Relaxed structures from a DFT study of PH3 adsorbed on bare Co(0001)

They can include metastable forms and reference structures, such as a clean host or a free molecule. Learned potentials proposed many of the starting structures, and made any amorphous part.

A slab (Co64H3P, net moment 115 μB), relaxed in r2SCAN+rVV10 with the first 32 atoms held:
68
Lattice="9.8533 0 0 -4.9267 8.5332 0 0 0 23" pbc="T T F"
Co 0 1.422 5
Co 2.463 1.422 5
Co 4.927 1.422 5
Co 7.39 1.422 5
Co -1.232 3.555 5
Co 1.232 3.555 5
Co 3.695 3.555 5
Co 6.158 3.555 5
Co -2.463 5.689 5
Co 0 5.689 5
Co 2.463 5.689 5
Co 4.927 5.689 5
Co -3.695 7.822 5
Co -1.232 7.822 5
Co 1.232 7.822 5
Co 3.695 7.822 5
Co 1.232 0.711 7.001
Co 3.695 0.711 7.001
Co 6.158 0.711 7.001
Co 8.622 0.711 7.001
Co 0 2.844 7.001
Co 2.463 2.844 7.001
Co 4.927 2.844 7.001
Co 7.39 2.844 7.001
Co -1.232 4.978 7.001
Co 1.232 4.978 7.001
Co 3.695 4.978 7.001
Co 6.158 4.978 7.001
Co -2.463 7.111 7.001
Co 0 7.111 7.001
Co 2.463 7.111 7.001
Co 4.927 7.111 7.001
Co -0.029 1.444 9.076
Co 2.409 1.439 9.083
Co 4.884 1.448 9.06
Co 7.353 1.444 9.059
Co -1.274 3.579 9.055
Co 1.191 3.584 9.058
Co 3.655 3.576 9.052
Co 6.117 3.582 9.063
Co -2.51 5.717 9.058
Co -0.044 5.715 9.058
Co 2.42 5.714 9.06
Co 4.885 5.721 9.064
Co -1.276 7.849 9.056
Co 1.19 7.847 9.057
Co 3.654 7.84 9.062
Co -3.748 7.859 9.106
Co 3.678 0.727 10.982
Co 6.126 0.728 10.983
Co 8.577 0.73 10.969
Co -0.043 2.884 10.976
Co 2.433 2.88 10.986
Co 4.892 2.867 10.986
Co 7.357 2.862 10.985
Co -1.267 4.998 10.979
Co 1.197 5 10.983
Co 3.663 5 10.979
Co 6.121 4.992 10.986
Co -2.476 7.11 10.984
Co -0.035 7.131 10.98
Co 2.421 7.125 10.984
Co 1.222 0.78 11.135
Co 4.876 7.107 11.071
H 1.406 1.003 12.714
P -4.392 8.16 12.878
H 9.491 0.202 13.812
H -3.472 7.634 13.822

A slab (Co64H3P, net moment 115.3 μB), relaxed in r2SCAN+rVV10 with the first 32 atoms held:
68
Lattice="9.8533 0 0 -4.9267 8.5332 0 0 0 23" pbc="T T F"
Co 0 1.422 5
Co 2.463 1.422 5
Co 4.927 1.422 5
Co 7.39 1.422 5
Co -1.232 3.555 5
Co 1.232 3.555 5
Co 3.695 3.555 5
Co 6.158 3.555 5
Co -2.463 5.689 5
Co 0 5.689 5
Co 2.463 5.689 5
Co 4.927 5.689 5
Co -3.695 7.822 5
Co -1.232 7.822 5
Co 1.232 7.822 5
Co 3.695 7.822 5
Co 1.232 0.711 7.001
Co 3.695 0.711 7.001
Co 6.158 0.711 7.001
Co 8.622 0.711 7.001
Co 0 2.844 7.001
Co 2.463 2.844 7.001
Co 4.927 2.844 7.001
Co 7.39 2.844 7.001
Co -1.232 4.978 7.001
Co 1.232 4.978 7.001
Co 3.695 4.978 7.001
Co 6.158 4.978 7.001
Co -2.463 7.111 7.001
Co 0 7.111 7.001
Co 2.463 7.111 7.001
Co 4.927 7.111 7.001
Co -0.043 1.446 9.096
Co 2.415 1.442 9.072
Co 4.884 1.449 9.054
Co 7.353 1.443 9.07
Co -1.268 3.577 9.07
Co 1.184 3.577 9.069
Co 3.649 3.577 9.062
Co 6.118 3.579 9.061
Co -2.508 5.713 9.054
Co -0.044 5.716 9.058
Co 2.422 5.713 9.053
Co 4.885 5.717 9.062
Co -1.274 7.846 9.059
Co 1.186 7.846 9.058
Co -3.736 7.854 9.072
Co 3.652 7.853 9.069
Co 3.66 0.733 10.978
Co 6.118 0.732 10.978
Co 2.434 2.868 10.984
Co 4.89 2.863 10.987
Co 7.347 2.87 10.981
Co -1.269 5 10.978
Co 1.197 5.002 10.977
Co 3.657 5 10.986
Co 6.125 5.001 10.987
Co -2.5 7.131 10.979
Co -0.037 7.132 10.985
Co 2.425 7.128 10.977
Co 4.893 7.124 10.983
Co 1.213 0.724 11.064
Co 8.563 0.718 11.053
Co -0.033 2.888 11.055
P -0.009 1.435 12.934
H 8.718 0.819 13.55
H -0.055 2.688 13.604
H 1.019 0.819 13.695

A slab (Co64H3P, net moment 115.2 μB), relaxed in r2SCAN+rVV10 with the first 32 atoms held:
68
Lattice="9.8533 0 0 -4.9267 8.5332 0 0 0 23" pbc="T T F"
Co 0 1.422 5
Co 2.463 1.422 5
Co 4.927 1.422 5
Co 7.39 1.422 5
Co -1.232 3.555 5
Co 1.232 3.555 5
Co 3.695 3.555 5
Co 6.158 3.555 5
Co -2.463 5.689 5
Co 0 5.689 5
Co 2.463 5.689 5
Co 4.927 5.689 5
Co -3.695 7.822 5
Co -1.232 7.822 5
Co 1.232 7.822 5
Co 3.695 7.822 5
Co 1.232 0.711 7.001
Co 3.695 0.711 7.001
Co 6.158 0.711 7.001
Co 8.622 0.711 7.001
Co 0 2.844 7.001
Co 2.463 2.844 7.001
Co 4.927 2.844 7.001
Co 7.39 2.844 7.001
Co -1.232 4.978 7.001
Co 1.232 4.978 7.001
Co 3.695 4.978 7.001
Co 6.158 4.978 7.001
Co -2.463 7.111 7.001
Co 0 7.111 7.001
Co 2.463 7.111 7.001
Co 4.927 7.111 7.001
Co 2.435 1.44 9.048
Co -3.733 7.84 9.047
Co -0.039 1.44 9.054
Co 4.895 1.44 9.057
Co 7.355 1.439 9.059
Co -1.268 3.577 9.053
Co 1.195 3.578 9.052
Co 3.66 3.588 9.066
Co 6.124 3.577 9.053
Co -2.503 5.709 9.055
Co -0.032 5.713 9.06
Co 2.441 5.717 9.109
Co 4.882 5.708 9.1
Co -1.261 7.841 9.057
Co 1.209 7.836 9.067
Co 3.654 7.834 9.099
Co 1.204 0.729 10.972
Co 3.656 0.731 10.978
Co 6.129 0.738 11.009
Co 8.603 0.748 10.997
Co 2.42 2.843 10.972
Co 4.911 2.845 10.967
Co -0.036 2.861 10.976
Co 7.36 2.855 10.97
Co -1.256 4.998 10.97
Co 1.177 4.976 10.989
Co 6.162 4.991 10.997
Co -2.484 7.133 10.971
Co -0.041 7.126 11.011
Co 4.952 7.159 11.045
Co 3.656 4.919 11.095
Co 2.402 7.139 11.153
H 1.166 7.864 12.065
H 3.787 4.804 12.731
P 3.78 6.406 12.681
H 3.729 6.454 14.093

A slab (Co64H3P, net moment 102.6 μB), relaxed in rev-vdW-DF2 with the first 32 atoms held:
68
Lattice="9.8918 0 0 -4.9459 8.5665 0 0 0 23.0897" pbc="T T F"
Co 0 1.428 5.019
Co 2.473 1.428 5.019
Co 4.946 1.428 5.019
Co 7.419 1.428 5.019
Co -1.237 3.569 5.019
Co 1.237 3.569 5.019
Co 3.709 3.569 5.019
Co 6.182 3.569 5.019
Co -2.473 5.711 5.019
Co 0 5.711 5.019
Co 2.473 5.711 5.019
Co 4.946 5.711 5.019
Co -3.709 7.853 5.019
Co -1.237 7.853 5.019
Co 1.237 7.853 5.019
Co 3.709 7.853 5.019
Co 1.237 0.714 7.028
Co 3.709 0.714 7.028
Co 6.182 0.714 7.028
Co 8.656 0.714 7.028
Co 0 2.855 7.028
Co 2.473 2.855 7.028
Co 4.946 2.855 7.028
Co 7.419 2.855 7.028
Co -1.237 4.997 7.028
Co 1.237 4.997 7.028
Co 3.709 4.997 7.028
Co 6.182 4.997 7.028
Co -2.473 7.139 7.028
Co 0 7.139 7.028
Co 2.473 7.139 7.028
Co 4.946 7.139 7.028
Co 0.018 1.42 9.082
Co 2.473 1.42 9.07
Co 4.952 1.423 9.066
Co 7.428 1.422 9.067
Co -1.227 3.564 9.068
Co 1.245 3.566 9.067
Co 3.716 3.563 9.065
Co 6.191 3.563 9.069
Co -2.469 5.704 9.065
Co 0.006 5.707 9.061
Co 2.48 5.707 9.061
Co 4.953 5.707 9.052
Co 1.244 7.847 9.067
Co 3.72 7.845 9.06
Co -3.715 7.859 9.088
Co -1.229 7.851 9.063
Co 3.731 0.709 11.008
Co 6.188 0.709 11.011
Co 8.641 0.708 10.994
Co 4.951 2.85 11.008
Co -0.006 2.87 11.022
Co 2.492 2.865 11.021
Co 7.429 2.851 11.011
Co -1.23 4.995 11.005
Co 1.242 5.005 11.002
Co 3.712 4.992 10.999
Co 6.19 4.983 11.007
Co -2.449 7.133 11
Co 0.006 7.133 11.005
Co 2.472 7.133 11.004
Co 4.923 7.087 11.056
Co 1.264 0.724 11.152
H 1.257 2.148 12.021
P -4.239 8.033 12.845
H -3.287 7.431 13.725
H 9.764 0.046 13.848

A slab (Co64H3P, net moment 105.4 μB), relaxed in vdW-DF2 with the first 32 atoms held:
68
Lattice="10.2031 0 0 -5.1016 8.8362 0 0 0 23.8165" pbc="T T F"
Co 0 1.472 5.178
Co 2.55 1.472 5.178
Co 5.102 1.472 5.178
Co 7.652 1.472 5.178
Co -1.276 3.681 5.178
Co 1.276 3.681 5.178
Co 3.826 3.681 5.178
Co 6.377 3.681 5.178
Co -2.55 5.891 5.178
Co 0 5.891 5.178
Co 2.55 5.891 5.178
Co 5.102 5.891 5.178
Co -3.826 8.1 5.178
Co -1.276 8.1 5.178
Co 1.276 8.1 5.178
Co 3.826 8.1 5.178
Co 1.276 0.736 7.25
Co 3.826 0.736 7.25
Co 6.377 0.736 7.25
Co 8.928 0.736 7.25
Co 0 2.945 7.25
Co 2.55 2.945 7.25
Co 5.102 2.945 7.25
Co 7.652 2.945 7.25
Co -1.276 5.155 7.25
Co 1.276 5.155 7.25
Co 3.826 5.155 7.25
Co 6.377 5.155 7.25
Co -2.55 7.363 7.25
Co 0 7.363 7.25
Co 2.55 7.363 7.25
Co 5.102 7.363 7.25
Co -2.536 5.882 9.35
Co 0.011 1.468 9.351
Co 2.563 1.464 9.355
Co 5.113 1.466 9.362
Co 7.663 1.463 9.357
Co -1.264 3.675 9.356
Co 1.287 3.675 9.356
Co 3.839 3.675 9.354
Co 6.387 3.675 9.354
Co 0.012 5.884 9.356
Co 2.56 5.883 9.351
Co 5.114 5.905 9.374
Co -3.833 8.082 9.374
Co -1.264 8.095 9.355
Co 1.289 8.096 9.357
Co 3.856 8.082 9.376
Co 1.292 0.744 11.343
Co 8.927 0.746 11.344
Co 3.828 5.136 11.341
Co 6.395 5.135 11.343
Co -2.524 7.358 11.342
Co 2.542 7.359 11.345
Co 3.836 0.732 11.361
Co 6.385 0.732 11.364
Co 0.009 2.941 11.355
Co 2.559 2.94 11.359
Co 5.11 2.939 11.361
Co 7.662 2.941 11.36
Co -1.265 5.148 11.357
Co 1.283 5.149 11.355
Co 0.009 7.357 11.361
Co 5.109 7.359 11.524
P 5.114 7.357 13.768
H 4.123 6.632 14.476
H 6.239 6.858 14.472
H 4.984 8.577 14.477

A slab (Co64H3P, net moment 107.9 μB), relaxed in RPBE with the first 32 atoms held:
68
Lattice="10.0524 0 0 -5.0262 8.7056 0 0 0 23.4646" pbc="T T F"
Co 0 1.451 5.101
Co 2.513 1.451 5.101
Co 5.027 1.451 5.101
Co 7.539 1.451 5.101
Co -1.257 3.627 5.101
Co 1.257 3.627 5.101
Co 3.77 3.627 5.101
Co 6.282 3.627 5.101
Co -2.513 5.804 5.101
Co 0 5.804 5.101
Co 2.513 5.804 5.101
Co 5.026 5.804 5.101
Co -3.77 7.98 5.101
Co -1.257 7.98 5.101
Co 1.257 7.98 5.101
Co 3.77 7.98 5.101
Co 1.257 0.725 7.142
Co 3.77 0.725 7.142
Co 6.282 0.725 7.142
Co 8.796 0.725 7.142
Co 0 2.901 7.142
Co 2.513 2.901 7.142
Co 5.027 2.901 7.142
Co 7.539 2.901 7.142
Co -1.257 5.079 7.142
Co 1.257 5.079 7.142
Co 3.77 5.079 7.142
Co 6.282 5.079 7.142
Co -2.513 7.255 7.142
Co 0 7.255 7.142
Co 2.513 7.255 7.142
Co 5.027 7.255 7.142
Co 0.009 1.448 9.235
Co 2.503 1.445 9.228
Co 7.541 1.45 9.224
Co 5.025 1.45 9.222
Co -1.257 3.627 9.22
Co 1.255 3.629 9.222
Co 3.765 3.626 9.217
Co 6.279 3.626 9.221
Co -2.52 5.805 9.219
Co -0.004 5.805 9.219
Co 2.511 5.804 9.219
Co 5.025 5.807 9.21
Co -1.259 7.984 9.222
Co 1.256 7.979 9.219
Co 3.771 7.976 9.223
Co -3.784 7.995 9.258
Co 3.785 0.724 11.206
Co 6.278 0.722 11.183
Co 8.79 0.733 11.177
Co -0.01 2.918 11.189
Co 2.513 2.912 11.207
Co 5.032 2.906 11.184
Co 7.538 2.902 11.188
Co -1.255 5.081 11.185
Co 1.256 5.075 11.178
Co 3.765 5.076 11.176
Co 6.283 5.071 11.185
Co -2.501 7.239 11.185
Co 5.003 7.212 11.247
Co -0.003 7.256 11.181
Co 2.499 7.25 11.185
Co 1.256 0.757 11.358
H 2.531 1.462 12.22
P -4.624 8.337 13.068
H 9.449 0.133 13.951
H -3.705 7.926 14.081

A slab (Co64H3P, net moment 102.7 μB), relaxed in rev-vdW-DF2 with the first 32 atoms held:
68
Lattice="9.8918 0 0 -4.9459 8.5665 0 0 0 23.0897" pbc="T T F"
Co 0 1.428 5.019
Co 2.473 1.428 5.019
Co 4.946 1.428 5.019
Co 7.419 1.428 5.019
Co -1.237 3.569 5.019
Co 1.237 3.569 5.019
Co 3.709 3.569 5.019
Co 6.182 3.569 5.019
Co -2.473 5.711 5.019
Co 0 5.711 5.019
Co 2.473 5.711 5.019
Co 4.946 5.711 5.019
Co -3.709 7.853 5.019
Co -1.237 7.853 5.019
Co 1.237 7.853 5.019
Co 3.709 7.853 5.019
Co 1.237 0.714 7.028
Co 3.709 0.714 7.028
Co 6.182 0.714 7.028
Co 8.656 0.714 7.028
Co 0 2.855 7.028
Co 2.473 2.855 7.028
Co 4.946 2.855 7.028
Co 7.419 2.855 7.028
Co -1.237 4.997 7.028
Co 1.237 4.997 7.028
Co 3.709 4.997 7.028
Co 6.182 4.997 7.028
Co -2.473 7.139 7.028
Co 0 7.139 7.028
Co 2.473 7.139 7.028
Co 4.946 7.139 7.028
Co -3.695 7.854 9.034
Co 0.004 1.424 9.065
Co 2.479 1.43 9.062
Co 4.953 1.427 9.066
Co 7.425 1.426 9.066
Co -1.229 3.568 9.062
Co 1.244 3.568 9.064
Co 3.717 3.569 9.055
Co 6.19 3.566 9.065
Co -2.468 5.71 9.066
Co 0.006 5.713 9.066
Co 2.488 5.715 9.089
Co 4.945 5.706 9.077
Co 3.71 7.846 9.08
Co -1.229 7.852 9.063
Co 1.244 7.852 9.057
Co 1.244 0.72 10.993
Co 3.705 0.709 11.002
Co 6.179 0.733 11.019
Co 8.665 0.725 11.023
Co 2.466 2.842 11.024
Co 4.964 2.84 11.018
Co 0.005 2.854 10.999
Co 7.424 2.853 10.996
Co -1.231 4.994 11.001
Co 1.223 4.988 11.011
Co 6.204 4.995 11.02
Co -2.459 7.138 10.996
Co -0.013 7.136 11.026
Co 5.018 7.171 11.019
Co 3.71 4.949 11.119
Co 2.431 7.154 11.123
H 3.726 3.567 12.046
H 1.233 7.873 12.046
P 3.809 6.473 12.619
H 3.814 6.438 14.049

A slab (Co64H3P, net moment 105.3 μB), relaxed in vdW-DF2 with the first 32 atoms held:
68
Lattice="10.2031 0 0 -5.1016 8.8362 0 0 0 23.8165" pbc="T T F"
Co 0 1.472 5.178
Co 2.55 1.472 5.178
Co 5.102 1.472 5.178
Co 7.652 1.472 5.178
Co -1.276 3.681 5.178
Co 1.276 3.681 5.178
Co 3.826 3.681 5.178
Co 6.377 3.681 5.178
Co -2.55 5.891 5.178
Co 0 5.891 5.178
Co 2.55 5.891 5.178
Co 5.102 5.891 5.178
Co -3.826 8.1 5.178
Co -1.276 8.1 5.178
Co 1.276 8.1 5.178
Co 3.826 8.1 5.178
Co 1.276 0.736 7.25
Co 3.826 0.736 7.25
Co 6.377 0.736 7.25
Co 8.928 0.736 7.25
Co 0 2.945 7.25
Co 2.55 2.945 7.25
Co 5.102 2.945 7.25
Co 7.652 2.945 7.25
Co -1.276 5.155 7.25
Co 1.276 5.155 7.25
Co 3.826 5.155 7.25
Co 6.377 5.155 7.25
Co -2.55 7.363 7.25
Co 0 7.363 7.25
Co 2.55 7.363 7.25
Co 5.102 7.363 7.25
Co 0.011 1.462 9.347
Co 1.284 3.679 9.349
Co 3.835 3.675 9.35
Co 6.387 3.676 9.349
Co -3.823 8.089 9.345
Co 2.56 1.466 9.355
Co 5.111 1.464 9.357
Co 7.654 1.462 9.353
Co -1.266 3.674 9.353
Co -2.539 5.885 9.352
Co 0.006 5.889 9.357
Co 2.557 5.904 9.37
Co 5.115 5.894 9.356
Co -1.264 8.094 9.354
Co 1.295 8.087 9.366
Co 3.829 8.07 9.402
Co 1.286 0.736 11.348
Co 8.943 0.768 11.332
Co 0.006 2.943 11.349
Co 5.113 2.937 11.347
Co 7.657 2.938 11.347
Co 1.275 5.133 11.349
Co 3.832 5.125 11.321
Co 6.399 5.136 11.347
Co -1.266 5.151 11.348
Co -2.539 7.356 11.345
Co 3.817 0.737 11.351
Co 6.374 0.752 11.377
Co 2.554 2.941 11.352
Co -0.009 7.353 11.378
Co 5.165 7.356 11.439
Co 2.531 7.343 11.568
H 1.222 8.12 12.387
P 3.975 7.231 13.304
H 4.042 6.132 14.198
H 3.932 8.264 14.276

A slab (Co64H3P, net moment 107.7 μB), relaxed in RPBE with the first 32 atoms held:
68
Lattice="10.0524 0 0 -5.0262 8.7056 0 0 0 23.4646" pbc="T T F"
Co 0 1.451 5.101
Co 2.513 1.451 5.101
Co 5.027 1.451 5.101
Co 7.539 1.451 5.101
Co -1.257 3.627 5.101
Co 1.257 3.627 5.101
Co 3.77 3.627 5.101
Co 6.282 3.627 5.101
Co -2.513 5.804 5.101
Co 0 5.804 5.101
Co 2.513 5.804 5.101
Co 5.026 5.804 5.101
Co -3.77 7.98 5.101
Co -1.257 7.98 5.101
Co 1.257 7.98 5.101
Co 3.77 7.98 5.101
Co 1.257 0.725 7.142
Co 3.77 0.725 7.142
Co 6.282 0.725 7.142
Co 8.796 0.725 7.142
Co 0 2.901 7.142
Co 2.513 2.901 7.142
Co 5.027 2.901 7.142
Co 7.539 2.901 7.142
Co -1.257 5.079 7.142
Co 1.257 5.079 7.142
Co 3.77 5.079 7.142
Co 6.282 5.079 7.142
Co -2.513 7.255 7.142
Co 0 7.255 7.142
Co 2.513 7.255 7.142
Co 5.027 7.255 7.142
Co -0.003 1.447 9.216
Co 7.537 1.448 9.22
Co 2.514 1.451 9.213
Co 5.026 1.452 9.217
Co -1.256 3.628 9.217
Co 1.256 3.63 9.215
Co 3.771 3.635 9.219
Co 6.285 3.627 9.217
Co -2.513 5.805 9.219
Co 0 5.809 9.222
Co 5.021 5.802 9.241
Co -3.768 7.979 9.199
Co -1.255 7.98 9.218
Co 1.262 7.978 9.217
Co 3.766 7.97 9.246
Co 2.523 5.81 9.253
Co 1.257 0.728 11.175
Co 3.759 0.729 11.178
Co 6.276 0.738 11.203
Co 8.8 0.74 11.195
Co -0.005 2.9 11.179
Co 2.499 2.885 11.177
Co 5.041 2.885 11.174
Co 7.542 2.896 11.176
Co -1.253 5.077 11.178
Co 1.232 5.065 11.188
Co 6.315 5.071 11.193
Co -2.501 7.255 11.175
Co -0.016 7.255 11.209
Co 5.089 7.282 11.226
Co 3.768 5.005 11.275
Co 2.467 7.271 11.327
H 1.231 8.006 12.235
P 3.863 6.527 12.844
H 3.876 4.862 12.886
H 3.834 6.511 14.272
